Relaxed point defects in MgScBiSe4 (P2/m)

Each is one defect in a periodic cell, named by the atoms that it adds and removes. Nearby atoms may have rearranged, and its site needn't be the most stable one. Unless it was free, the lattice is the bulk crystal's, which may come from another functional.

Se in place of one Sc atom (Bi8Mg8Sc7Se33, charge +1), loosely relaxed in r2SCAN+rVV10:
56
Lattice="4.6814 -7.9698 6.33 4.6814 7.9698 6.33 -4.2033 0 12.6635" pbc="T T T"
Se 2.031 -0.069 3.246
Se 0.409 -0.007 4.829
Se 3.388 2.073 4.849
Se 3.443 -2.156 4.923
Se 2.388 -4.059 7.839
Se -0.8 -1.972 7.811
Se 2.378 -0.001 7.8
Se -0.803 1.966 7.803
Se 2.399 4.044 7.817
Bi 3.663 -5.93 9.424
Bi 3.621 5.939 9.426
Bi 3.64 -1.988 9.481
Sc 0.237 0.001 9.475
Sc 6.991 -0.006 9.514
Bi 3.645 1.982 9.488
Se 4.88 -3.977 11.143
Se 1.261 -2.006 11.093
Se 8.065 -1.978 11.134
Se -1.881 0.008 11.144
Se 1.258 2.017 11.095
Se 8.054 1.955 11.12
Se 4.846 -0.004 11.169
Se 4.875 3.985 11.152
Mg -4.174 0.022 12.634
Mg 2.578 -3.971 12.654
Mg 2.574 -0.003 12.66
Mg 2.583 3.97 12.659
Se -2.837 -1.996 14.148
Se 0.336 -0.01 14.064
Se 7.085 0.014 14.146
Se 0.279 3.994 14.138
Se 0.273 -3.985 14.153
Se 3.881 -2.003 14.195
Se 3.885 2.008 14.198
Bi 1.526 -5.961 15.835
Sc 4.895 -3.985 15.82
Bi 1.461 -1.946 15.796
Sc 4.898 0.009 15.794
Bi 1.447 1.938 15.779
Sc -1.839 3.997 15.812
Sc 4.879 3.982 15.847
Bi 1.528 5.963 15.839
Sc -1.825 -4.018 15.864
Se 5.997 -1.971 17.439
Se 6.008 1.968 17.445
Se 2.784 -3.954 17.479
Se 2.781 0 17.467
Se 2.77 3.973 17.506
Mg 0.471 3.927 18.945
Mg 0.507 -3.973 18.984
Mg 0.475 -0.004 18.953
Mg 7.001 -0.003 19.1
Se 1.767 -5.857 20.393
Se 1.797 -1.963 20.533
Se 4.887 0.004 20.532
Se 1.793 1.992 20.524

Se in place of one Sc atom (Bi8Mg8Sc7Se33, charge -1), loosely relaxed in r2SCAN+rVV10:
56
Lattice="4.6814 -7.9698 6.33 4.6814 7.9698 6.33 -4.2033 0 12.6635" pbc="T T T"
Sc 2.404 -4.092 3.393
Se 3.374 2.08 4.847
Se 3.412 -2.096 4.897
Se 0.094 0.025 4.996
Mg 4.543 3.934 6.211
Mg 4.605 -3.875 6.339
Mg 4.593 0.012 6.266
Se 2.377 0.016 7.825
Se 2.344 -4.019 7.892
Se -0.799 -2.017 7.869
Se -0.794 2.026 7.863
Se 2.379 4.04 7.888
Bi 3.642 -2.007 9.469
Sc 0.259 -0.001 9.455
Bi 3.651 2.022 9.469
Bi 3.715 -6.001 9.59
Sc 7.026 -3.947 9.561
Bi 3.686 6.034 9.675
Se 1.28 -1.998 11.111
Se -1.854 0.008 11.096
Se 4.909 0.002 11.14
Se 1.283 1.995 11.106
Se 4.873 -3.927 11.221
Se 8.106 -1.915 11.168
Se 8.099 1.913 11.184
Se 4.854 3.925 11.271
Mg 2.693 -0.028 12.54
Mg 2.55 -3.958 12.674
Mg 2.554 3.938 12.702
Se 0.282 -0.002 14.029
Se 0.261 -3.983 14.191
Se 3.859 -1.952 14.192
Se 7.163 -0.02 14.219
Se 3.845 1.927 14.186
Se 0.268 3.991 14.169
Se -2.088 -0.289 14.514
Bi 1.567 -5.951 15.818
Sc 4.926 -3.967 15.799
Sc 4.927 0.012 15.817
Sc 4.91 3.969 15.798
Bi 1.533 5.98 15.808
Bi 1.474 -1.994 15.886
Bi 1.449 1.996 15.886
Se 5.931 2.014 17.449
Se 2.812 -3.941 17.469
Se 5.943 -1.997 17.463
Se 2.766 0.013 17.509
Se 2.768 3.941 17.465
Mg 0.57 -7.828 18.963
Mg 7.217 0.03 18.98
Se 1.683 -5.573 20.468
Se 1.82 -1.914 20.549
Se 4.983 0.015 20.478
Se 1.827 1.985 20.566
Se 1.745 5.454 20.593
Sc 2.814 -0.001 22.122

Se in place of one Sc atom (Bi8Mg8Sc7Se33, charge -3), loosely relaxed in r2SCAN+rVV10:
56
Lattice="4.6814 -7.9698 6.33 4.6814 7.9698 6.33 -4.2033 0 12.6635" pbc="T T T"
Se 0.99 0.269 3.624
Se 3.494 -2.21 4.764
Se 3.565 2.3 4.847
Mg 2.648 0.047 5.538
Se 0.039 -0.688 5.647
Se 2.361 -3.864 7.771
Se -0.762 2.016 7.916
Se 2.446 4.006 7.86
Se -0.821 -2.038 8.015
Se 2.316 0.025 8.026
Bi 3.706 -5.852 9.28
Bi 3.778 5.935 9.409
Sc 0.31 -3.99 9.506
Bi 3.745 -1.978 9.482
Bi 3.761 1.998 9.481
Sc 0.299 3.989 9.509
Sc 0.228 0.012 9.622
Se 4.917 -4.008 11.135
Se 1.364 -2.008 11.132
Se 8.042 -1.946 11.132
Se 1.362 2.03 11.124
Se 8.083 1.958 11.114
Se 4.94 3.918 11.141
Se -1.871 0.005 11.221
Se 4.918 0.003 11.184
Mg 2.659 -3.991 12.665
Mg -4.084 -0.03 12.734
Mg 2.664 0.002 12.678
Mg 2.642 4.005 12.651
Se 0.455 0.019 14.036
Se 0.383 -4.009 14.127
Se 7.162 -0.019 14.104
Se 0.374 4.001 14.148
Se 3.975 -2.018 14.152
Se 3.985 2.004 14.171
Bi 1.553 -1.878 15.763
Sc 4.994 -0.036 15.771
Bi 1.584 1.896 15.796
Sc -1.81 3.987 15.754
Bi 1.562 -5.918 15.892
Bi 1.519 5.921 15.934
Se 2.882 -3.919 17.431
Se 6.022 -2.012 17.416
Se 2.96 -0.008 17.397
Se 6.079 1.991 17.413
Se 2.917 3.929 17.445
Mg 0.609 -3.793 18.957
Mg 7.062 0.102 18.996
Mg 0.688 3.822 19.039
Se 1.756 -5.692 20.258
Se 1.783 5.707 20.32
Se 5.013 -0.018 20.542
Se 1.892 -1.977 20.571
Se 1.905 1.938 20.563
Sc 2.87 3.955 22.068
Sc 2.868 -0.005 22.163

Se in place of one Sc atom (Bi8Mg8Sc7Se33, charge -5), loosely relaxed in r2SCAN+rVV10:
56
Lattice="4.6814 -7.9698 6.33 4.6814 7.9698 6.33 -4.2033 0 12.6635" pbc="T T T"
Sc 2.338 3.487 3.22
Se 1.967 0.828 3.357
Se 3.347 -2.012 4.715
Se -0.328 -0.143 5.289
Se 3.764 2.307 5.251
Mg 4.157 -3.864 6.166
Mg 4.691 4.319 6.345
Se 2.355 -0.064 7.783
Se 2.286 -4.065 7.915
Se -0.877 1.969 7.899
Se 2.36 4.036 7.865
Bi 4.004 -6.256 9.437
Bi 3.669 -2.097 9.42
Sc 0.243 -0.073 9.385
Bi 3.629 2.013 9.381
Sc 6.952 -0.043 9.527
Sc 6.998 3.955 9.47
Bi 3.663 6.072 9.595
Se 7.888 -2.143 10.983
Se 1.278 1.968 11.022
Se 1.294 -2.045 11.08
Se -1.8 -0.072 11.063
Se 4.834 -0.02 11.134
Se 7.922 2 11.059
Se 4.845 -4.071 11.156
Se 4.826 3.919 11.164
Mg 2.56 -4.102 12.58
Mg 2.679 -0.041 12.564
Mg 2.557 3.922 12.651
Mg -2.026 0.281 13.601
Se 0.543 0.016 13.929
Se 0.314 -4.074 14.128
Se 3.868 -2.032 14.11
Se 0.291 3.926 14.135
Se 7.017 -0.077 14.184
Se 3.857 1.963 14.179
Se 3.804 5.851 14.263
Sc 4.899 -4.025 15.725
Bi 1.46 -1.982 15.738
Sc 4.955 -0.017 15.746
Sc 4.905 3.961 15.823
Bi 1.498 1.955 15.9
Bi 1.405 5.881 15.877
Bi 1.491 -5.956 15.965
Se 2.839 -3.895 17.335
Se 5.874 -2.08 17.414
Se 2.775 -0.057 17.448
Se 5.944 1.973 17.355
Se 2.826 3.961 17.482
Mg 0.442 -0.01 18.936
Mg 6.777 0 18.919
Se 1.556 -5.314 19.973
Se 1.718 -1.827 20.446
Se 1.773 5.818 20.521
Se 4.886 -0.022 20.586
Se 1.843 1.954 20.572

Se in place of one Sc atom (Bi8Mg8Sc7Se33, charge -2, atomic moments summing to 0.7 μB), relaxed in r2SCAN+rVV10:
56
Lattice="4.6814 -7.9698 6.33 4.6814 7.9698 6.33 -4.2033 0 12.6635" pbc="T T T"
Sc 2.385 4.016 3.245
Sc 2.416 -4.041 3.338
Se 3.382 2.051 4.813
Se 3.405 -2.073 4.852
Se 0.067 0.011 5.03
Mg 4.597 0.022 6.233
Mg 4.523 3.873 6.236
Mg 4.643 -3.856 6.292
Se 2.393 0.013 7.828
Se 2.384 -4.012 7.895
Se -0.779 -2.003 7.894
Se -0.777 2.016 7.901
Se 2.36 4.015 7.9
Sc 0.249 -3.977 9.517
Bi 3.643 -2.006 9.483
Sc 0.271 0.01 9.512
Bi 3.65 2.02 9.488
Sc 0.248 3.991 9.529
Bi 3.734 -6.005 9.573
Bi 3.719 6.026 9.593
Se 1.304 -1.998 11.119
Se -1.826 0.003 11.139
Se 1.304 2.017 11.125
Se 4.866 -3.955 11.222
Se 8.079 -1.96 11.164
Se 4.922 0.005 11.159
Se 8.076 1.948 11.168
Se 4.861 3.97 11.243
Mg 9.111 0.01 12.529
Mg 2.584 -3.953 12.699
Mg 2.749 0.004 12.688
Mg 2.583 3.967 12.698
Se 0.53 -0.003 13.972
Se 0.306 -4.021 14.183
Se 3.918 -1.997 14.24
Se 7.02 0.007 14.248
Se 3.917 2.005 14.228
Se 0.301 4.026 14.173
Se -2.75 -0.173 14.375
Bi 1.454 -1.925 15.779
Bi 1.45 1.932 15.769
Bi 1.605 -5.953 15.87
Sc 4.901 0.017 15.872
Bi 1.604 5.955 15.873
Se 2.816 -3.939 17.485
Se 6.007 -1.995 17.467
Se 2.762 0.007 17.509
Se 5.993 2.017 17.468
Se 2.823 3.94 17.471
Mg 7.191 0.017 18.998
Se 1.75 -5.514 20.482
Se 5.001 0.001 20.52
Se 1.766 5.371 20.482
Se 1.825 -1.927 20.558
Se 1.826 1.945 20.562
Sc 2.812 0.002 22.095

Se in place of one Sc atom (Bi8Mg8Sc7Se33, charge -4, atomic moments summing to 0.7 μB), loosely relaxed in r2SCAN+rVV10:
56
Lattice="4.6814 -7.9698 6.33 4.6814 7.9698 6.33 -4.2033 0 12.6635" pbc="T T T"
Sc 2.315 3.646 3.148
Se 2.021 1.06 3.266
Se 3.339 -2.004 4.746
Se -0.266 -0.101 5.209
Se 3.703 2.217 5.245
Mg 4.209 -3.89 6.173
Mg 4.656 4.28 6.338
Se 2.378 -0.072 7.781
Se 2.288 -4.066 7.908
Se -0.87 1.98 7.894
Se 2.341 4.031 7.861
Bi 3.66 -2.088 9.447
Sc 0.26 -0.057 9.37
Bi 3.628 2.015 9.385
Bi 3.814 -6.187 9.489
Sc 6.971 -0.05 9.53
Sc 6.996 3.961 9.483
Bi 3.634 6.065 9.571
Se 7.919 -2.123 11.009
Se -1.793 -0.078 11.018
Se 1.278 1.967 11.033
Se 1.285 -2.042 11.078
Se 4.847 -0.019 11.134
Se 7.924 2.005 11.056
Se 4.837 -4.05 11.17
Se 4.825 3.934 11.157
Mg 2.563 -4.062 12.616
Mg 2.694 -0.043 12.561
Mg 2.564 3.918 12.645
Mg -1.949 0.153 13.542
Se 0.569 0 13.933
Se 0.299 -4.06 14.132
Se 3.865 -2.036 14.137
Se 0.297 3.921 14.125
Se 6.985 -0.059 14.19
Se 3.841 1.968 14.203
Se 3.816 5.868 14.231
Sc 4.896 -4.027 15.762
Bi 1.453 -1.988 15.761
Sc 4.925 -0.037 15.759
Sc 4.883 3.974 15.819
Bi 1.481 -5.96 15.941
Bi 1.478 1.947 15.907
Bi 1.413 5.884 15.852
Se 2.798 -3.91 17.374
Se 5.87 -2.071 17.43
Se 5.96 1.983 17.374
Se 2.776 -0.055 17.472
Se 2.798 3.955 17.484
Mg 0.483 -0.061 18.967
Mg 6.863 -0.024 18.951
Se 1.59 -5.463 19.962
Se 1.749 -1.927 20.488
Se 1.746 5.816 20.527
Se 4.891 -0.021 20.559
Se 1.84 1.939 20.566

Se in place of one Bi atom (Bi7Mg8Sc8Se33, charge +1), relaxed in r2SCAN+rVV10:
56
Lattice="4.6814 -7.9698 6.33 4.6814 7.9698 6.33 -4.2033 0 12.6635" pbc="T T T"
Se 0.109 0.185 4.739
Se 3.358 -1.981 4.814
Se 3.384 1.995 4.803
Se -0.778 -2.006 7.84
Se 2.374 -0.022 7.824
Se 2.377 4.007 7.823
Se 2.471 -4.172 7.918
Se -0.793 1.992 7.872
Se 5.806 -5.983 7.973
Se 3.63 -5.979 9.492
Bi 3.631 -2.013 9.492
Sc 0.24 0.001 9.502
Bi 3.63 1.991 9.491
Sc 0.241 3.98 9.5
Bi 3.631 5.997 9.494
Se 1.455 -5.974 11.01
Se 4.791 -4.171 11.06
Se 1.269 -1.992 11.126
Se 8.038 -2.002 11.142
Se 1.271 1.992 11.132
Se 8.052 1.993 11.112
Se -1.908 0.004 11.175
Se 4.882 -0.023 11.162
Se 4.885 4.004 11.161
Mg 2.564 0.002 12.647
Mg 2.577 -3.994 12.668
Mg 2.57 3.974 12.65
Se 0.285 -3.99 14.145
Se -2.893 -1.992 14.191
Se 3.903 -1.986 14.17
Se 0.24 0.015 14.16
Se 3.878 1.99 14.181
Se 0.244 3.97 14.162
Se 7.15 0.182 14.253
Bi 1.528 -5.98 15.824
Bi 1.527 -1.995 15.82
Sc -1.84 -0.011 15.828
Sc 4.895 -0.011 15.823
Bi 1.529 1.99 15.822
Sc -1.838 3.994 15.826
Sc 4.896 3.991 15.82
Bi 1.531 5.984 15.828
Se 2.773 -3.987 17.5
Se 5.951 -1.991 17.457
Se 2.813 0.014 17.487
Se 2.814 3.968 17.486
Mg 0.483 -7.961 18.986
Mg 0.488 -3.983 18.984
Mg 0.487 0.01 18.999
Mg 7.251 0 18.997
Mg 0.49 3.978 19.001
Se 1.787 -1.994 20.521
Se 4.965 0 20.477
Se 1.786 1.991 20.516
Sc 2.817 0.002 22.148
Sc 2.816 3.98 22.148

Mg in place of one Se atom (Bi8Mg9Sc8Se31, charge +2), relaxed in r2SCAN+rVV10:
56
Lattice="4.6814 -7.9698 6.33 4.6814 7.9698 6.33 -4.2033 0 12.6635" pbc="T T T"
Se 3.309 -1.906 4.715
Se 3.291 1.941 4.739
Mg 4.659 -7.923 6.312
Mg 4.637 4.023 6.337
Mg 1.379 -2.169 6.458
Se -0.856 -1.914 7.775
Se 2.338 0.003 7.763
Se -0.815 1.979 7.794
Se 2.401 -4.034 7.868
Se 2.403 4.095 7.869
Bi 3.594 2.052 9.448
Sc 6.992 -3.978 9.487
Bi 3.66 -2.05 9.536
Sc 0.173 0.047 9.526
Sc 6.955 0.042 9.496
Bi 3.69 6.233 9.589
Bi 3.863 -6.332 9.811
Se 1.24 -1.972 11.092
Se 8.037 -1.968 11.126
Se -1.936 0.025 11.139
Se 4.856 0.044 11.142
Se 1.247 2.025 11.095
Se 8.036 2.048 11.102
Se 4.908 -3.961 11.205
Se 4.861 4.025 11.157
Mg 2.555 -3.965 12.616
Mg 2.621 0.041 12.594
Mg 2.479 4.001 12.629
Se 0.273 -3.938 14.134
Se 0.365 0.012 14.053
Se -2.92 -1.953 14.16
Se 3.877 -1.953 14.177
Se 7.111 0.095 14.216
Se -2.938 1.986 14.198
Se 3.865 2.044 14.178
Se 0.228 4.001 14.15
Sc -1.684 0.038 15.541
Bi 1.503 -5.941 15.806
Sc 4.928 -3.983 15.762
Bi 1.628 -1.981 15.807
Sc 4.903 0.055 15.835
Bi 1.524 2.032 15.819
Sc 4.898 3.986 15.847
Bi 1.411 5.998 15.843
Se 5.938 -1.94 17.446
Se 2.789 -3.968 17.478
Se 2.78 0.034 17.486
Se 5.963 2.013 17.453
Se 2.747 4.022 17.472
Mg 0.5 -4.022 19.017
Mg 0.49 0.04 18.959
Mg 6.961 0.052 19.045
Se 1.751 -1.984 20.498
Se 4.836 0.036 20.525
Se 1.745 2.028 20.48
Sc 2.835 3.994 22.049

Mg in place of one Se atom (Bi8Mg9Sc8Se31, charge +4), loosely relaxed in r2SCAN+rVV10:
56
Lattice="4.6814 -7.9698 6.33 4.6814 7.9698 6.33 -4.2033 0 12.6635" pbc="T T T"
Se 3.27 -1.886 4.72
Se 3.268 1.932 4.722
Mg 1.405 -2.17 6.488
Se -0.826 -1.907 7.758
Se 2.364 -0.005 7.771
Se -0.798 1.975 7.784
Se 2.481 -4.178 7.912
Se 2.468 4.2 7.907
Sc 6.975 0.034 9.488
Bi 3.646 2.002 9.514
Bi 3.577 6.106 9.462
Bi 3.678 -6.023 9.601
Bi 3.687 -1.979 9.558
Sc 0.169 0.055 9.558
Se 1.249 -1.982 11.089
Se 8.038 -1.984 11.116
Se -1.942 0.02 11.134
Se 1.263 2.028 11.108
Se 8.04 2.052 11.1
Se 4.866 -3.968 11.17
Se 4.854 0.028 11.168
Se 4.859 4.027 11.156
Mg 2.626 0.032 12.615
Mg 9.318 0.04 12.623
Mg 2.544 -3.954 12.665
Mg 2.5 3.996 12.659
Se 0.4 0.008 14.037
Se 0.272 -3.935 14.141
Se 7.029 0.062 14.135
Se 0.239 3.996 14.144
Se 3.878 -1.981 14.196
Se -2.929 -1.943 14.152
Se -2.928 1.99 14.167
Se 3.882 2.055 14.2
Sc -1.617 0.035 15.478
Sc -1.834 -3.972 15.715
Bi 1.497 -5.941 15.808
Bi 1.629 -1.988 15.819
Sc 4.885 0.044 15.82
Bi 1.534 2.032 15.821
Bi 1.405 5.994 15.844
Sc 4.879 -3.975 15.85
Sc 4.847 3.961 15.937
Se 2.8 -3.977 17.481
Se 5.932 -1.942 17.459
Se 2.786 0.036 17.485
Se 5.95 2.006 17.485
Se 2.743 4.027 17.488
Mg 0.506 0.056 18.95
Mg 0.571 -4.029 18.976
Mg 0.491 4.009 18.974
Mg 6.918 0.044 19.15
Se 1.75 -1.986 20.492
Se 4.815 0.034 20.533
Se 1.747 2.026 20.491
Sc 2.823 -3.983 22.11

Mg in place of one Se atom (Bi8Mg9Sc8Se31, charge -2), loosely relaxed in r2SCAN+rVV10:
56
Lattice="4.6814 -7.9698 6.33 4.6814 7.9698 6.33 -4.2033 0 12.6635" pbc="T T T"
Se 3.398 -2.05 4.722
Se 3.414 1.95 4.678
Bi 0.12 -0.377 4.866
Mg 4.59 -4.063 6.295
Mg 1.259 1.953 6.277
Mg 4.662 4.02 6.369
Mg 4.596 7.781 6.402
Se 2.31 -3.965 7.754
Se 2.335 -0.06 7.803
Se 2.332 3.873 7.753
Se -0.869 -2.044 7.875
Se -0.891 1.95 7.877
Bi 3.563 -2.086 9.42
Sc 6.851 4.025 9.436
Bi 3.639 -6.315 9.455
Sc 0.165 -0.059 9.513
Sc 6.955 -0.055 9.488
Bi 3.638 2.043 9.503
Sc 0.263 3.993 9.486
Se 4.799 4.015 11.036
Se 4.846 -4.073 11.078
Se 1.233 -2.05 11.08
Se 7.985 -2.078 11.074
Se -1.955 -0.053 11.138
Se 4.841 -0.073 11.109
Se 1.237 1.947 11.086
Se 7.98 1.927 11.105
Mg 2.576 4.06 12.474
Mg 2.483 -4.09 12.598
Mg 2.581 -0.041 12.603
Se 0.234 -4.069 14.112
Se 3.858 -2.091 14.089
Se 7.046 -0.172 14.112
Se 0.33 -0.054 14.06
Se -2.922 1.938 14.097
Se 3.879 1.951 14.083
Se 0.265 3.944 14.099
Sc 5.036 -0.151 15.685
Sc -1.942 -0.111 15.652
Bi 1.61 1.929 15.719
Sc -1.869 3.925 15.708
Sc 4.908 3.927 15.72
Bi 1.517 -2.061 15.756
Bi 1.495 5.9 15.825
Bi 1.397 -6.011 15.855
Se 5.923 -2.085 17.328
Se 2.763 -0.06 17.415
Se 5.899 1.936 17.359
Se 2.768 3.915 17.447
Se 2.702 -4.051 17.466
Mg 0.491 -0.059 18.896
Mg 6.955 -0.12 18.867
Se 1.725 5.899 20.449
Se 1.727 -2.048 20.472
Se 4.86 -0.071 20.489
Se 1.733 1.927 20.473

Mg in place of one Se atom (Bi8Mg9Sc8Se31, charge +3, atomic moments summing to 0.6 μB), relaxed in r2SCAN+rVV10:
56
Lattice="4.6814 -7.9698 6.33 4.6814 7.9698 6.33 -4.2033 0 12.6635" pbc="T T T"
Se 3.287 -1.892 4.713
Se 3.284 1.948 4.735
Mg 4.648 -7.919 6.298
Mg 1.408 -2.221 6.492
Se -0.844 -1.905 7.759
Se 2.348 0.004 7.761
Se -0.805 1.992 7.794
Se 2.444 -4.095 7.909
Se 2.441 4.174 7.887
Bi 3.658 -2.037 9.533
Sc 6.96 0.041 9.493
Sc 0.174 0.057 9.535
Bi 3.624 2.001 9.483
Bi 3.615 6.123 9.493
Bi 3.863 -6.302 9.819
Se 1.239 -1.969 11.09
Se 8.034 -1.975 11.12
Se -1.939 0.027 11.135
Se 1.25 2.033 11.098
Se 8.032 2.057 11.099
Se 4.85 4.02 11.142
Se 4.882 -3.982 11.187
Se 4.854 0.043 11.157
Mg 2.54 -3.956 12.634
Mg 2.617 0.041 12.6
Mg 2.485 4 12.641
Se 0.375 0.015 14.045
Se 0.27 -3.932 14.131
Se -2.924 -1.946 14.15
Se 0.229 4 14.142
Se 3.877 -1.96 14.182
Se 7.088 0.118 14.191
Se -2.945 1.991 14.192
Se 3.871 2.052 14.181
Sc -1.655 0.045 15.516
Bi 1.496 -5.933 15.81
Sc 4.884 -3.967 15.818
Bi 1.623 -1.981 15.811
Sc 4.892 0.059 15.824
Bi 1.532 2.039 15.818
Bi 1.411 5.997 15.842
Sc 4.894 3.981 15.866
Se 2.785 -3.97 17.489
Se 5.931 -1.936 17.451
Se 2.787 0.041 17.483
Se 5.982 2.008 17.459
Se 2.761 4.024 17.47
Mg 0.505 -4.022 19.013
Mg 0.496 0.045 18.953
Mg 0.473 4.012 18.969
Mg 6.929 0.053 19.098
Se 1.75 -1.981 20.495
Se 4.821 0.04 20.53
Se 1.747 2.028 20.48
Sc 2.84 3.999 22.041
Sc 2.808 -3.974 22.124

Mg in place of one Se atom (Bi8Mg9Sc8Se31, charge -1, atomic moments summing to 0.7 μB), loosely relaxed in r2SCAN+rVV10:
56
Lattice="4.6814 -7.9698 6.33 4.6814 7.9698 6.33 -4.2033 0 12.6635" pbc="T T T"
Se 3.403 -2.055 4.71
Se 3.355 1.91 4.671
Bi 0.139 -0.503 4.86
Mg 4.602 -4.061 6.286
Mg 1.311 2.092 6.354
Mg 4.671 4.031 6.373
Mg 4.59 7.809 6.387
Se 2.302 -0.04 7.728
Se 2.326 -4.002 7.768
Se -0.886 1.928 7.83
Se 2.372 3.953 7.797
Bi 3.549 -2.081 9.392
Sc 6.872 4.006 9.438
Bi 3.628 -6.289 9.477
Sc 0.137 -0.069 9.512
Sc 6.947 -0.063 9.484
Bi 3.635 2.057 9.491
Sc 0.267 4.002 9.501
Se 4.786 4.027 11.032
Se 4.832 -4.06 11.087
Se 7.972 -2.087 11.078
Se 1.232 -2.045 11.072
Se -1.97 -0.053 11.136
Se 4.834 -0.071 11.099
Se 1.232 1.937 11.072
Se 7.981 1.934 11.095
Mg 2.559 4.036 12.493
Mg 2.468 -4.072 12.601
Mg 2.599 -0.046 12.59
Se 0.354 -0.055 14.042
Se 0.22 -4.055 14.108
Se 3.876 -2.095 14.091
Se -2.932 1.937 14.103
Se 3.873 1.947 14.103
Se 0.262 3.93 14.1
Se 7.076 -0.185 14.153
Se 3.807 5.906 14.22
Sc -1.854 -0.122 15.564
Sc 5.031 -0.152 15.698
Bi 1.614 1.922 15.735
Sc -1.869 3.922 15.688
Sc 4.901 3.926 15.742
Bi 1.381 -6.015 15.832
Bi 1.537 -2.069 15.759
Bi 1.474 5.896 15.826
Se 5.94 -2.082 17.342
Se 2.715 -4.063 17.45
Se 2.773 -0.067 17.419
Se 5.896 1.933 17.376
Se 2.756 3.917 17.462
Mg 0.503 -0.064 18.886
Mg 6.933 -0.115 18.887
Se 1.727 -2.052 20.462
Se 4.843 -0.081 20.487
Se 1.73 1.932 20.467
Se 1.686 5.929 20.5

Mg in place of one Sc atom (Bi8Mg9Sc7Se32, charge -1), relaxed in r2SCAN+rVV10:
56
Lattice="4.6814 -7.9698 6.33 4.6814 7.9698 6.33 -4.2033 0 12.6635" pbc="T T T"
Mg 2.337 -0.009 3.16
Se 3.401 -2.031 4.817
Se 3.401 2.034 4.824
Se 0.185 0.002 4.855
Mg 4.659 0 6.301
Se 2.374 -3.989 7.84
Se 2.369 -0.003 7.823
Se 2.369 3.99 7.837
Se -0.8 -2 7.862
Se -0.798 1.987 7.861
Bi 3.659 -6 9.508
Bi 3.63 -1.993 9.485
Sc 0.242 -0.001 9.493
Bi 3.629 1.991 9.48
Bi 3.655 5.998 9.506
Se 1.276 -1.994 11.123
Se 8.05 -1.977 11.123
Se 1.278 2 11.123
Se 8.054 1.978 11.122
Se 4.885 -3.98 11.16
Se -1.891 0 11.154
Se 4.877 0.003 11.161
Se 4.886 3.977 11.158
Mg 2.581 -3.986 12.657
Mg -4.177 0.008 12.689
Mg 2.576 -0.003 12.674
Mg 2.582 3.984 12.657
Se 0.276 -3.993 14.149
Se 0.297 -0.005 14.129
Se -2.922 -2.039 14.162
Se 3.888 -1.994 14.186
Se 7.065 0.003 14.159
Se -2.923 2.031 14.168
Se 3.888 1.987 14.183
Se 0.276 3.99 14.151
Bi 1.527 -5.972 15.828
Sc -1.858 -3.968 15.824
Sc 4.921 -3.981 15.827
Bi 1.503 -1.978 15.805
Sc 4.922 -0.002 15.822
Bi 1.5 1.975 15.807
Sc -1.858 3.965 15.827
Sc 4.92 3.979 15.815
Bi 1.528 5.967 15.837
Se 2.789 -3.984 17.474
Se 5.952 -1.992 17.462
Se 2.776 -0.003 17.48
Se 5.955 1.993 17.457
Se 2.795 3.976 17.478
Mg 0.48 -3.986 18.988
Mg 7.266 -0.001 18.967
Mg 0.479 3.983 18.985
Se 1.786 -1.985 20.522
Se 4.969 -0.008 20.484
Se 1.79 1.977 20.522
Sc 2.819 -0.002 22.152

Sc in place of one Se atom (Bi8Mg8Sc9Se31, charge +1), relaxed in r2SCAN+rVV10:
56
Lattice="4.6814 -7.9698 6.33 4.6814 7.9698 6.33 -4.2033 0 12.6635" pbc="T T T"
Se 3.444 -1.996 4.746
Se 3.287 1.957 4.792
Sc 1.303 -2.043 6.299
Mg 4.601 4.027 6.379
Se 2.313 -0.019 7.706
Se 2.308 -3.966 7.781
Se -0.903 -1.913 7.788
Se -0.841 1.941 7.782
Se 2.381 4.064 7.86
Bi 3.532 2.073 9.385
Sc 0.298 4.021 9.41
Sc 7.005 -3.994 9.483
Bi 3.649 -2.052 9.533
Sc 0.145 0.023 9.533
Sc 6.926 0.037 9.547
Bi 3.911 -6.255 9.611
Bi 4.095 6.327 9.924
Se 1.222 -1.977 11.098
Se 8.016 -1.982 11.147
Se 4.805 0.007 11.132
Se 1.221 2.012 11.086
Se 8.044 2.034 11.128
Se 4.901 -3.946 11.174
Se -1.944 0 11.154
Se 4.888 3.829 11.201
Mg 2.557 -4.008 12.596
Mg 2.542 0.041 12.626
Mg 2.429 3.979 12.622
Mg 9.305 0.022 12.687
Se 0.285 -3.964 14.129
Se 3.907 -1.966 14.113
Se 0.283 0.011 14.129
Se -2.849 2.024 14.107
Se -2.889 -1.986 14.178
Se 7.107 0.016 14.191
Se 3.824 2.038 14.177
Se 0.224 4 14.154
Bi 1.663 -1.955 15.744
Bi 1.516 -5.939 15.83
Sc -1.904 0.018 15.752
Sc 5.023 0.029 15.751
Bi 1.49 1.978 15.826
Sc 4.872 3.96 15.851
Bi 1.379 5.981 15.866
Se 2.825 -3.955 17.448
Se 5.995 2.03 17.403
Se 6.04 -1.922 17.455
Se 2.813 0.009 17.452
Se 2.717 4.016 17.479
Mg 0.574 0.022 18.942
Mg 0.542 -4.016 19.004
Mg 6.859 0.088 19.049
Se 1.757 -1.987 20.515
Se 1.745 2.009 20.486
Se 4.798 0.043 20.568
Sc 2.856 3.97 22.048
